Relaxed structures from a DFT study of an adlayer of C6H6 on Si-terminated Mo5Si3(110)

They can include metastable forms and reference structures, such as a clean host or a free molecule. Learned potentials proposed many of the starting structures, and made any amorphous part.

A slab (C24H24Mo50Si40), relaxed in rev-vdW-DF2 with the first 35 atoms held:
138
Lattice="14.0363 0 0 -6.6495 11.9353 0 0 0 27.5" pbc="T T F"
Si 1.071 0.597 6
Si 3.213 1.79 6
Si 5.356 2.984 6
Si 7.498 4.177 6
Si 9.64 5.371 6
Si -2.254 6.564 6
Si -0.111 7.758 6
Si 2.031 8.951 6
Si 4.173 10.145 6
Si 6.316 11.339 6
Mo 5.286 0.589 7.01
Mo 10.893 0.604 7.01
Mo 1.141 2.991 7.01
Mo 9.571 2.977 7.01
Mo -0.181 5.364 7.01
Mo 5.425 5.378 7.01
Mo -4.326 7.765 7.01
Mo 4.104 7.751 7.01
Mo -5.648 10.138 7.01
Mo -0.042 10.152 7.01
Si 8.089 0.597 7.129
Si -1.662 2.984 7.129
Si 2.622 5.371 7.129
Si 6.907 7.758 7.129
Si -2.845 10.145 7.129
Mo 2.634 0.311 8.058
Mo -0.491 0.882 8.058
Mo 6.918 2.699 8.058
Mo 3.793 3.269 8.058
Mo -2.833 5.086 8.058
Mo 8.078 5.656 8.058
Mo 1.451 7.473 8.058
Mo -1.674 8.043 8.058
Mo 5.736 9.86 8.058
Mo 2.611 10.43 8.058
Mo 7.036 0.011 9.425
Mo 9.143 1.182 9.425
Si 4.841 1.394 9.38
Si 1.586 2.186 9.38
Mo 11.32 2.399 9.425
Mo -0.61 3.57 9.425
Si 9.12 3.779 9.378
Si 5.876 4.574 9.377
Mo 1.57 4.785 9.426
Mo 3.676 5.955 9.426
Si -0.625 6.171 9.378
Si -3.877 6.964 9.379
Mo 5.854 7.173 9.427
Mo 7.96 8.343 9.427
Si 3.654 8.552 9.379
Si 0.403 9.345 9.378
Mo -3.899 9.56 9.426
Mo -1.793 10.731 9.427
Si 7.938 10.942 9.377
Si 4.693 11.737 9.378
Mo 2.648 0.288 10.726
Mo 13.53 0.905 10.734
Mo 6.932 2.676 10.734
Mo 3.779 3.292 10.726
Mo -2.817 5.058 10.717
Mo 8.07 5.679 10.73
Mo 1.463 7.45 10.734
Mo -1.686 8.066 10.734
Mo 5.743 9.836 10.728
Mo 2.595 10.458 10.719
Mo 5.288 0.592 11.735
Mo 10.888 0.602 11.731
Mo 1.138 2.988 11.734
Mo 9.575 2.978 11.731
Mo -0.18 5.365 11.728
Mo 5.428 5.369 11.725
Mo 4.104 7.751 11.736
Mo 9.708 7.765 11.735
Mo -5.651 10.146 11.724
Mo -0.043 10.15 11.728
Si 8.09 0.6 11.833
Si 12.373 2.98 11.835
Si 2.62 5.37 11.833
Si 6.906 7.757 11.834
Si -2.843 10.145 11.834
Si 2.032 8.962 12.75
Si 1.076 0.596 12.761
Si 3.213 1.791 12.759
Si 5.351 2.983 12.761
Si 7.501 4.184 12.76
Si 9.654 5.365 12.753
Si -2.255 6.554 12.75
Si -0.113 7.758 12.768
Si 4.161 10.149 12.756
Si 6.313 11.33 12.758
H 1.734 11.579 14.944
H -2.05 4.007 14.952
H 5.184 6.174 14.979
H 8.339 9.052 14.986
H 2.769 5.606 15.11
H -3.359 9.876 15.114
C 7.558 0.243 15.339
H 11.56 1.585 15.336
C -1.255 3.367 15.347
H -0.483 10.527 15.341
H 8.714 2.067 15.409
H 0.192 4.967 15.432
C 3.116 6.586 15.447
C 4.473 6.909 15.367
C 9.124 8.398 15.375
C -3.597 8.864 15.452
C 7.744 1.601 15.601
C 12.541 2.009 15.564
C 0.005 3.906 15.62
C -0.338 11.587 15.566
H 7.792 6.728 15.717
H 5.977 8.424 15.708
C 8.819 7.096 15.783
C 4.917 8.169 15.775
C 2.204 7.525 15.936
C -2.589 8.03 15.939
H 1.142 7.274 15.999
H -1.561 8.395 16.002
C 5.254 0.416 16.063
C -0.473 1.19 16.05
C 6.682 2.369 16.088
C 1.024 3.089 16.113
H 13.379 0.125 16.213
H -2.369 11.889 16.241
C 0.785 1.73 16.326
C 5.439 1.776 16.323
H 6.824 3.434 16.287
H 2.01 3.51 16.325
C 9.829 6.26 16.263
C -2.893 6.727 16.343
C 2.648 8.788 16.339
C 4.005 9.109 16.258
H 9.593 5.241 16.578
H 4.351 10.097 16.573
H 1.583 1.087 16.706
H 4.611 2.377 16.705
H -2.105 6.073 16.721
H 1.934 9.523 16.718

A slab (C24H24Mo50Si40), relaxed in rev-vdW-DF2 with the first 35 atoms held:
138
Lattice="14.0363 0 0 -6.6495 11.9353 0 0 0 27.5" pbc="T T F"
Si 1.071 0.597 6
Si 3.213 1.79 6
Si 5.356 2.984 6
Si 7.498 4.177 6
Si 9.64 5.371 6
Si -2.254 6.564 6
Si -0.111 7.758 6
Si 2.031 8.951 6
Si 4.173 10.145 6
Si 6.316 11.339 6
Mo 5.286 0.589 7.01
Mo 10.893 0.604 7.01
Mo 1.141 2.991 7.01
Mo 9.571 2.977 7.01
Mo -0.181 5.364 7.01
Mo 5.425 5.378 7.01
Mo -4.326 7.765 7.01
Mo 4.104 7.751 7.01
Mo -5.648 10.138 7.01
Mo -0.042 10.152 7.01
Si 8.089 0.597 7.129
Si -1.662 2.984 7.129
Si 2.622 5.371 7.129
Si 6.907 7.758 7.129
Si -2.845 10.145 7.129
Mo 2.634 0.311 8.058
Mo -0.491 0.882 8.058
Mo 6.918 2.699 8.058
Mo 3.793 3.269 8.058
Mo -2.833 5.086 8.058
Mo 8.078 5.656 8.058
Mo 1.451 7.473 8.058
Mo -1.674 8.043 8.058
Mo 5.736 9.86 8.058
Mo 2.611 10.43 8.058
Mo 7.039 0.005 9.419
Mo 9.138 1.189 9.421
Si 4.836 1.391 9.376
Si 1.59 2.19 9.378
Mo 11.321 2.403 9.429
Mo -0.609 3.569 9.429
Si 9.133 3.809 9.384
Si 5.897 4.581 9.379
Mo 1.568 4.792 9.426
Mo 3.682 5.947 9.422
Si -0.651 6.167 9.385
Si 10.162 6.941 9.396
Mo 5.851 7.17 9.409
Mo 7.96 8.343 9.418
Si 3.656 8.55 9.377
Si 0.401 9.337 9.376
Mo -3.9 9.545 9.423
Mo -1.789 10.731 9.403
Si -6.091 10.938 9.396
Si 4.687 11.737 9.378
Mo 2.623 0.283 10.729
Mo 13.529 0.905 10.736
Mo 6.924 2.665 10.722
Mo 3.779 3.29 10.73
Mo 1.479 7.449 10.735
Mo 5.763 9.844 10.725
Mo 2.605 10.453 10.727
Mo -2.808 5.061 10.831
Mo 8.068 5.693 10.78
Mo -1.672 8.07 10.757
Mo 5.284 0.588 11.723
Mo 10.879 0.609 11.734
Mo 9.542 2.909 11.702
Mo 1.141 3.001 11.733
Mo -0.095 5.333 11.713
Mo 5.413 5.366 11.725
Mo 4.112 7.752 11.727
Mo -0.029 10.156 11.719
Si 8.069 0.578 11.837
Si 12.373 2.982 11.834
Si 2.653 5.38 11.846
Si 6.856 7.725 11.773
Mo -4.342 7.854 11.784
Mo -5.642 10.133 11.818
Si -2.789 10.186 11.75
Si 3.212 1.784 12.747
Si 1.062 0.616 12.773
Si 5.345 2.966 12.759
Si 7.475 4.109 12.757
Si 9.594 5.291 12.776
Si -2.13 6.51 12.813
Si -0.059 7.743 12.757
Si 2.05 8.967 12.763
Si 4.184 10.138 12.752
Si 6.296 11.346 12.757
C -3.517 8.178 14.027
C 9.145 8.535 14.048
H -2.777 8.981 14.063
H -5.105 9.624 14.1
C -3.021 6.841 14.502
C 9.86 5.829 14.631
C 8.209 7.661 14.754
H 5.027 0.256 14.927
H 7.227 8.064 15.018
H 9.572 1.988 15.098
H 11.9 2.883 15.056
C 8.578 6.409 15.116
H 10.168 4.94 15.201
C 10.405 1.367 15.44
C 11.709 1.869 15.418
H 3.755 3.674 15.426
H -2.387 6.917 15.402
H 1.359 4.346 15.453
H 0.108 10.5 15.483
C 3.484 4.724 15.559
C 2.14 5.1 15.58
H 5.533 5.398 15.648
C -1.873 11.354 15.582
C 4.482 5.693 15.689
H 7.904 5.776 15.697
C 1.794 6.443 15.747
H 2.72 0.03 15.826
C 12.773 1.071 15.84
H -0.244 1.464 15.816
H 0.743 6.739 15.754
C 10.165 0.067 15.893
C 4.137 7.035 15.853
C 2.792 7.41 15.887
H 4.918 7.794 15.943
C -0.898 10.406 15.901
H 2.495 11.612 15.912
H 2.519 8.46 16.011
C -3.168 11.225 16.087
C 4.58 11.202 16.312
C 5.885 11.701 16.281
H 6.719 11.074 16.605
C -1.215 9.335 16.74
H 4.394 10.186 16.667
C -3.487 10.148 16.918
H -0.45 8.6 17
C -2.51 9.207 17.248
H -4.501 10.039 17.31
H -2.76 8.368 17.901

A slab (C30H30Mo50Si40), relaxed in rev-vdW-DF2 with the first 35 atoms held:
150
Lattice="14.0363 0 0 -6.6495 11.9353 0 0 0 27.5" pbc="T T F"
Si 1.071 0.597 6
Si 3.213 1.79 6
Si 5.356 2.984 6
Si 7.498 4.177 6
Si 9.64 5.371 6
Si -2.254 6.564 6
Si -0.111 7.758 6
Si 2.031 8.951 6
Si 4.173 10.145 6
Si 6.316 11.339 6
Mo 5.286 0.589 7.01
Mo 10.893 0.604 7.01
Mo 1.141 2.991 7.01
Mo 9.571 2.977 7.01
Mo -0.181 5.364 7.01
Mo 5.425 5.378 7.01
Mo -4.326 7.765 7.01
Mo 4.104 7.751 7.01
Mo -5.648 10.138 7.01
Mo -0.042 10.152 7.01
Si 8.089 0.597 7.129
Si -1.662 2.984 7.129
Si 2.622 5.371 7.129
Si 6.907 7.758 7.129
Si -2.845 10.145 7.129
Mo 2.634 0.311 8.058
Mo -0.491 0.882 8.058
Mo 6.918 2.699 8.058
Mo 3.793 3.269 8.058
Mo -2.833 5.086 8.058
Mo 8.078 5.656 8.058
Mo 1.451 7.473 8.058
Mo -1.674 8.043 8.058
Mo 5.736 9.86 8.058
Mo 2.611 10.43 8.058
Mo 7.034 0.011 9.408
Mo 9.142 1.182 9.415
Si 4.855 1.41 9.38
Si 1.587 2.187 9.376
Mo 11.308 2.404 9.425
Mo -0.605 3.571 9.403
Si 9.11 3.797 9.392
Si 5.905 4.57 9.387
Mo 1.564 4.792 9.42
Mo 3.681 5.946 9.424
Si -0.639 6.171 9.377
Si 10.149 6.945 9.385
Mo 5.855 7.172 9.431
Mo 7.96 8.341 9.432
Si 3.651 8.549 9.379
Si 0.407 9.351 9.379
Mo -3.893 9.556 9.421
Mo -1.795 10.739 9.419
Si -6.092 10.94 9.375
Si 4.688 11.74 9.395
Mo 2.643 0.29 10.735
Mo 13.516 0.887 10.722
Mo 3.766 3.29 10.727
Mo 1.467 7.452 10.733
Mo -1.677 8.078 10.739
Mo 5.747 9.832 10.732
Mo 2.62 10.465 10.731
Mo 6.945 2.672 10.777
Mo -2.806 5.072 10.755
Mo 8.072 5.691 10.832
Mo 5.271 0.586 11.725
Mo 1.138 2.985 11.726
Mo -0.168 5.369 11.721
Mo 5.347 5.392 11.712
Mo 4.103 7.738 11.735
Mo -4.307 7.85 11.713
Mo -5.635 10.131 11.726
Mo -0.04 10.157 11.725
Si 8.031 0.57 11.768
Mo 10.89 0.61 11.818
Mo 9.637 2.917 11.773
Si -1.594 3.008 11.751
Si 2.598 5.362 11.845
Si 6.899 7.752 11.837
Si -2.826 10.167 11.833
Si 1.058 0.602 12.748
Si 2.029 8.97 12.744
Si 3.196 1.781 12.77
Si 5.291 2.994 12.752
Si 7.401 4.184 12.777
Si 9.671 5.478 12.806
Si -2.238 6.616 12.768
Si -0.093 7.767 12.775
Si 4.182 10.12 12.78
Si 6.33 11.316 12.76
C 9.923 2.063 14.017
C 10.352 3.416 14.015
H 10.736 1.304 14.072
H 11.426 3.613 14.053
C 9.485 4.545 14.498
C 8.013 4.105 14.623
C 8.678 1.727 14.707
H 8.56 7.335 14.753
H 6.548 8.784 14.784
H 8.486 0.677 14.948
H -2.694 9.33 14.854
C 7.814 2.702 15.076
H 1.277 5.151 15.076
H 7.427 4.836 15.199
H 0.44 2.862 15.325
H 9.885 5.037 15.4
C 2.273 5.422 15.434
C -2.577 10.294 15.358
H -4.698 10.697 15.382
H 2.983 3.38 15.499
H 1.841 7.537 15.466
H -0.426 10.144 15.478
H 13.517 0.589 15.625
H 6.901 2.453 15.62
C 2.594 6.765 15.641
C 8.327 7.917 15.649
C 3.229 4.432 15.665
C 7.202 8.743 15.66
C -1.306 10.748 15.715
C -3.704 11.064 15.651
C -0.472 2.731 15.913
C 13.021 1.454 16.074
C 4.508 4.788 16.099
C 3.877 7.12 16.063
H 4.132 8.172 16.21
C 3.09 0.358 16.298
H 5.253 4.012 16.286
C 4.835 6.132 16.295
C 5.487 0.034 16.376
H -0.67 4.832 16.381
H 2.207 0.958 16.536
C -1.098 3.834 16.498
H 5.835 6.415 16.628
H 6.48 0.378 16.675
C 4.361 0.809 16.665
H -3.983 7.221 16.748
C 11.844 1.284 16.806
C 9.162 7.855 16.766
C 6.913 9.51 16.79
H 6.033 10.157 16.801
H 11.411 0.287 16.923
H 4.469 1.761 17.189
C 11.766 3.661 17.236
C 11.214 2.387 17.385
H 11.279 4.522 17.699
C 8.873 8.623 17.896
C 7.75 9.451 17.907
H 10.29 2.254 17.95
H -4.503 8.586 18.765
H 7.527 10.058 18.787

A slab (C30H30Mo50Si40), relaxed in rev-vdW-DF2 with the first 35 atoms held:
150
Lattice="14.0363 0 0 -6.6495 11.9353 0 0 0 27.5" pbc="T T F"
Si 1.071 0.597 6
Si 3.213 1.79 6
Si 5.356 2.984 6
Si 7.498 4.177 6
Si 9.64 5.371 6
Si -2.254 6.564 6
Si -0.111 7.758 6
Si 2.031 8.951 6
Si 4.173 10.145 6
Si 6.316 11.339 6
Mo 5.286 0.589 7.01
Mo 10.893 0.604 7.01
Mo 1.141 2.991 7.01
Mo 9.571 2.977 7.01
Mo -0.181 5.364 7.01
Mo 5.425 5.378 7.01
Mo -4.326 7.765 7.01
Mo 4.104 7.751 7.01
Mo -5.648 10.138 7.01
Mo -0.042 10.152 7.01
Si 8.089 0.597 7.129
Si -1.662 2.984 7.129
Si 2.622 5.371 7.129
Si 6.907 7.758 7.129
Si -2.845 10.145 7.129
Mo 2.634 0.311 8.058
Mo -0.491 0.882 8.058
Mo 6.918 2.699 8.058
Mo 3.793 3.269 8.058
Mo -2.833 5.086 8.058
Mo 8.078 5.656 8.058
Mo 1.451 7.473 8.058
Mo -1.674 8.043 8.058
Mo 5.736 9.86 8.058
Mo 2.611 10.43 8.058
Mo 7.036 0.004 9.397
Mo 9.152 1.186 9.42
Si 4.839 1.39 9.373
Si 1.572 2.176 9.375
Mo 11.322 2.405 9.42
Mo -0.606 3.574 9.405
Si 9.139 3.804 9.408
Si 5.895 4.584 9.377
Mo 1.571 4.785 9.415
Mo 3.677 5.952 9.415
Si -0.647 6.166 9.384
Si -3.864 6.948 9.392
Mo 5.849 7.174 9.407
Mo 7.956 8.344 9.42
Si 3.667 8.569 9.382
Si 0.413 9.336 9.374
Mo -3.906 9.555 9.422
Mo -1.784 10.723 9.398
Si 7.911 10.938 9.406
Si 4.698 11.717 9.388
Mo 2.636 0.285 10.719
Mo 6.94 2.686 10.722
Mo 3.781 3.288 10.732
Mo 1.468 7.44 10.746
Mo 13.519 0.914 10.778
Mo -2.819 5.057 10.839
Mo 8.065 5.696 10.784
Mo -1.671 8.065 10.758
Mo 5.748 9.836 10.84
Mo 2.591 10.44 10.754
Mo 5.288 0.591 11.718
Mo 1.161 3.009 11.72
Mo -0.105 5.334 11.711
Mo 5.397 5.373 11.721
Mo 4.09 7.674 11.706
Mo -0.043 10.153 11.707
Si 8.009 0.56 11.751
Mo 10.824 0.646 11.772
Mo 9.526 2.895 11.806
Si -1.604 3.01 11.763
Si 2.631 5.358 11.837
Si 6.856 7.727 11.765
Mo -4.329 7.848 11.783
Mo -5.558 10.137 11.795
Si -2.772 10.193 11.757
Si 1.129 0.617 12.759
Si 3.236 1.781 12.752
Si 5.346 2.97 12.75
Si 7.447 4.146 12.765
Si 9.589 5.301 12.781
Si -2.147 6.515 12.823
Si -0.073 7.734 12.781
Si 2.033 8.911 12.775
Si 4.161 10.036 12.823
Si 6.404 11.355 12.781
C 10.122 0.143 13.993
C 10.522 1.512 13.98
H 9.685 2.249 14.037
C -3.535 8.174 14.013
C 9.127 8.541 14.024
H -2.795 8.978 14.041
H 2.402 11.864 14.033
H -5.115 9.634 14.085
C -3.038 6.847 14.515
C 4.349 10.974 14.513
C 9.84 5.838 14.639
C 5.811 11.445 14.635
C 11.742 1.874 14.703
C 8.181 7.667 14.718
H 1.895 6.212 14.933
H 11.905 2.925 14.959
H 7.189 8.06 14.959
H -0.361 11.709 14.994
C 12.62 0.919 15.091
C 8.545 6.417 15.092
H 6.675 2.217 15.208
H 10.14 4.951 15.219
H 6.416 10.736 15.22
H 2.063 3.763 15.317
C 2.791 5.793 15.399
H -2.41 6.931 15.42
H 3.948 10.495 15.422
H 4.057 0.218 15.513
C 2.886 4.418 15.616
H 7.848 5.777 15.638
H 3.771 7.708 15.586
C 7.033 0.145 15.703
H -0.531 1.188 15.67
C 7.26 1.519 15.813
C 3.845 6.633 15.767
H 1.736 0.929 16.007
C -3.248 11.498 16.091
C 4.038 3.879 16.195
H 4.115 2.802 16.365
C 4.992 6.097 16.354
H -1.752 9.962 16.353
H 0.958 10.11 16.379
C -4.559 11.894 16.364
C 1.13 11.185 16.472
C 5.09 4.72 16.566
C -2.781 10.267 16.556
C 8.245 1.996 16.68
H 5.812 6.755 16.65
H 8.432 3.071 16.756
H 5.985 4.296 17.028
C -5.404 11.056 17.096
C -3.628 9.426 17.28
H 7.611 11.372 17.323
C 2.111 11.664 17.343
C 8.999 1.101 17.442
C -4.94 9.82 17.547
H -3.266 8.459 17.636
H 2.696 10.965 17.945
H 9.775 1.473 18.113
H 8.434 9.161 18.113

A slab (C30H30Mo50Si40), relaxed in rev-vdW-DF2 with the first 35 atoms held:
150
Lattice="14.0363 0 0 -6.6495 11.9353 0 0 0 27.5" pbc="T T F"
Si 1.071 0.597 6
Si 3.213 1.79 6
Si 5.356 2.984 6
Si 7.498 4.177 6
Si 9.64 5.371 6
Si -2.254 6.564 6
Si -0.111 7.758 6
Si 2.031 8.951 6
Si 4.173 10.145 6
Si 6.316 11.339 6
Mo 5.286 0.589 7.01
Mo 10.893 0.604 7.01
Mo 1.141 2.991 7.01
Mo 9.571 2.977 7.01
Mo -0.181 5.364 7.01
Mo 5.425 5.378 7.01
Mo -4.326 7.765 7.01
Mo 4.104 7.751 7.01
Mo -5.648 10.138 7.01
Mo -0.042 10.152 7.01
Si 8.089 0.597 7.129
Si -1.662 2.984 7.129
Si 2.622 5.371 7.129
Si 6.907 7.758 7.129
Si -2.845 10.145 7.129
Mo 2.634 0.311 8.058
Mo -0.491 0.882 8.058
Mo 6.918 2.699 8.058
Mo 3.793 3.269 8.058
Mo -2.833 5.086 8.058
Mo 8.078 5.656 8.058
Mo 1.451 7.473 8.058
Mo -1.674 8.043 8.058
Mo 5.736 9.86 8.058
Mo 2.611 10.43 8.058
Mo 7.036 0.011 9.426
Mo 9.142 1.183 9.424
Si 4.838 1.394 9.38
Si 1.588 2.186 9.379
Mo 11.321 2.399 9.426
Mo -0.609 3.57 9.426
Si 9.124 3.783 9.377
Si 5.874 4.575 9.379
Mo 1.569 4.785 9.429
Mo 3.675 5.955 9.429
Si -0.629 6.17 9.379
Si -3.878 6.961 9.378
Mo 5.853 7.173 9.427
Mo 7.96 8.344 9.425
Si 3.655 8.553 9.379
Si 0.406 9.347 9.379
Mo -3.898 9.56 9.426
Mo -1.792 10.73 9.427
Si -6.097 10.942 9.377
Si 4.689 11.735 9.376
Mo 2.646 0.285 10.732
Mo 13.529 0.907 10.726
Mo 6.932 2.676 10.726
Mo 3.78 3.295 10.729
Mo -2.818 5.061 10.729
Mo 8.065 5.681 10.728
Mo 1.466 7.446 10.731
Mo -1.688 8.07 10.73
Mo 5.747 9.836 10.726
Mo 2.601 10.454 10.725
Mo 5.286 0.589 11.734
Mo 10.891 0.602 11.725
Mo 1.14 2.986 11.73
Mo 9.572 2.976 11.724
Mo -0.181 5.363 11.728
Mo 5.422 5.377 11.733
Mo -4.326 7.765 11.727
Mo 4.104 7.752 11.734
Mo -5.647 10.14 11.725
Mo -0.044 10.152 11.73
Si 8.09 0.596 11.828
Si -1.66 2.985 11.84
Si 2.625 5.371 11.85
Si 6.905 7.76 11.829
Si -2.846 10.147 11.844
Si 1.063 0.602 12.755
Si 3.214 1.787 12.754
Si 5.358 2.981 12.755
Si 7.496 4.179 12.759
Si 9.643 5.367 12.754
Si -2.254 6.565 12.762
Si -0.112 7.757 12.757
Si 2.029 8.957 12.751
Si 4.175 10.145 12.765
Si 6.317 11.337 12.752
H 7.593 6.84 14.623
H 7.61 1.699 14.699
H 11.157 1.792 14.744
H 1.995 11.38 14.836
H 6.349 8.958 14.986
H -1.876 8.861 15.231
H -4.316 9.347 15.174
H 2.042 3.488 15.313
H 11.05 4.214 15.278
H 0.763 5.61 15.27
C 11.884 2.23 15.433
C 2.559 4.434 15.493
C 1.837 5.63 15.469
C -2.239 9.86 15.487
C -3.608 10.131 15.451
C 8.204 1.426 15.575
C 7.728 7.396 15.555
C 8.782 0.157 15.655
C 11.818 3.589 15.742
C 2.487 6.842 15.707
H 1.918 7.776 15.704
H 12.901 0.36 15.779
H 4.496 3.517 15.778
C 3.931 4.453 15.75
C 7.024 8.585 15.761
C -4.072 11.406 15.782
H -5.144 11.614 15.762
H -0.263 10.652 15.878
C -1.335 10.862 15.85
C 12.86 1.426 16.022
C 4.584 5.668 15.977
C 3.861 6.861 15.957
C 3.48 0.473 16.149
H 4.374 7.808 16.14
C 4.85 0.2 16.184
H 5.658 5.687 16.176
H 3.111 1.466 16.419
H 9.153 5.989 16.366
H 5.561 0.977 16.473
H 7.933 3.337 16.546
C 8.599 6.917 16.534
C 8.38 2.341 16.614
C -1.313 4.143 16.65
H 3.337 10.744 16.837
C 2.883 11.736 16.776
C -0.269 1.978 16.93
H -1.366 5.207 16.895
C 7.186 9.291 16.955
H 6.633 10.219 17.122
C -0.34 3.337 17.246
H 0.49 1.348 17.399
C 9.13 1.985 17.737
C 8.764 7.627 17.726
C 9.705 0.715 17.818
C 8.056 8.812 17.936
H 0.371 3.771 17.951
H 9.274 2.702 18.547
H 9.449 7.256 18.491
H 10.297 0.441 18.694
H 8.189 9.367 18.866

A slab (C30H30Mo50Si40), relaxed in rev-vdW-DF2 with the first 35 atoms held:
150
Lattice="14.0363 0 0 -6.6495 11.9353 0 0 0 27.5" pbc="T T F"
Si 1.071 0.597 6
Si 3.213 1.79 6
Si 5.356 2.984 6
Si 7.498 4.177 6
Si 9.64 5.371 6
Si -2.254 6.564 6
Si -0.111 7.758 6
Si 2.031 8.951 6
Si 4.173 10.145 6
Si 6.316 11.339 6
Mo 5.286 0.589 7.01
Mo 10.893 0.604 7.01
Mo 1.141 2.991 7.01
Mo 9.571 2.977 7.01
Mo -0.181 5.364 7.01
Mo 5.425 5.378 7.01
Mo -4.326 7.765 7.01
Mo 4.104 7.751 7.01
Mo -5.648 10.138 7.01
Mo -0.042 10.152 7.01
Si 8.089 0.597 7.129
Si -1.662 2.984 7.129
Si 2.622 5.371 7.129
Si 6.907 7.758 7.129
Si -2.845 10.145 7.129
Mo 2.634 0.311 8.058
Mo -0.491 0.882 8.058
Mo 6.918 2.699 8.058
Mo 3.793 3.269 8.058
Mo -2.833 5.086 8.058
Mo 8.078 5.656 8.058
Mo 1.451 7.473 8.058
Mo -1.674 8.043 8.058
Mo 5.736 9.86 8.058
Mo 2.611 10.43 8.058
Mo 7.036 0.004 9.397
Mo 9.152 1.186 9.42
Si 4.839 1.39 9.373
Si 1.572 2.176 9.375
Mo 11.322 2.404 9.42
Mo -0.606 3.574 9.405
Si 9.139 3.804 9.408
Si 5.895 4.584 9.377
Mo 1.571 4.785 9.415
Mo 3.677 5.952 9.415
Si -0.647 6.166 9.384
Si -3.864 6.948 9.393
Mo 5.849 7.174 9.407
Mo 7.957 8.344 9.42
Si 3.667 8.569 9.382
Si 0.413 9.335 9.373
Mo -3.906 9.555 9.422
Mo -1.784 10.723 9.397
Si 7.911 10.938 9.406
Si 4.698 11.717 9.388
Mo 2.636 0.285 10.719
Mo 6.94 2.686 10.721
Mo 3.781 3.288 10.733
Mo 1.469 7.44 10.746
Mo 13.52 0.915 10.779
Mo -2.818 5.057 10.839
Mo 8.065 5.696 10.784
Mo -1.671 8.065 10.759
Mo 5.749 9.836 10.84
Mo 2.592 10.44 10.754
Mo 5.288 0.591 11.716
Mo 1.162 3.009 11.72
Mo -0.104 5.334 11.711
Mo 5.398 5.372 11.721
Mo 4.091 7.674 11.706
Mo -0.043 10.153 11.704
Si 8.011 0.56 11.751
Mo 10.823 0.647 11.773
Mo 9.526 2.897 11.803
Si -1.604 3.01 11.764
Si 2.631 5.359 11.838
Si 6.857 7.726 11.765
Mo -4.328 7.849 11.783
Mo -5.558 10.137 11.794
Si -2.772 10.193 11.756
Si 1.129 0.617 12.76
Si 3.237 1.78 12.754
Si 5.347 2.968 12.75
Si 7.448 4.144 12.768
Si 9.589 5.302 12.781
Si -2.145 6.515 12.823
Si -0.072 7.734 12.781
Si 2.034 8.911 12.772
Si 4.162 10.035 12.823
Si 6.404 11.355 12.78
C 10.123 0.14 13.999
C 10.523 1.508 13.989
H 9.687 2.246 14.044
C -3.536 8.177 14.013
C 9.126 8.543 14.024
H -2.796 8.981 14.042
H 2.403 11.86 14.038
H -5.117 9.635 14.085
C -3.038 6.85 14.515
C 4.352 10.971 14.514
C 9.841 5.84 14.639
C 5.814 11.441 14.634
C 11.745 1.871 14.708
C 8.18 7.668 14.717
H -0.42 11.589 14.861
H 11.91 2.921 14.962
H 1.92 6.353 14.968
H 7.188 8.06 14.957
C 12.624 0.915 15.092
C 8.545 6.418 15.091
H 6.663 2.072 15.219
H 2.068 3.887 15.229
H 10.14 4.953 15.219
H 6.42 10.732 15.219
C 2.811 5.906 15.417
H -2.41 6.934 15.42
H 3.953 10.49 15.422
H 4.041 0.228 15.577
C 2.894 4.52 15.564
H 7.849 5.778 15.638
C 0.312 11.905 15.61
H -0.525 1.185 15.666
H 3.805 7.802 15.703
C 7.213 1.33 15.804
C 3.87 6.718 15.829
H 1.736 0.991 16.073
C 4.041 3.944 16.119
C -3.284 11.516 16.141
H 4.108 2.859 16.235
H 0.826 9.885 16.184
C 1.016 10.95 16.347
C 2.065 0.006 16.416
C 5.012 6.143 16.392
H -1.828 9.941 16.382
C 5.099 4.756 16.534
C -2.851 10.266 16.587
C 8.181 1.735 16.725
H 5.837 6.78 16.723
H 8.388 2.799 16.869
H 5.99 4.304 16.976
C -5.454 11.115 17.133
C -3.721 9.436 17.295
C 1.978 11.356 17.274
H 7.569 11.453 17.363
C 8.891 0.781 17.458
H -3.387 8.454 17.636
C -5.023 9.86 17.566
H 2.528 10.611 17.853
H 8.333 9.21 18.121
H 9.652 1.097 18.174
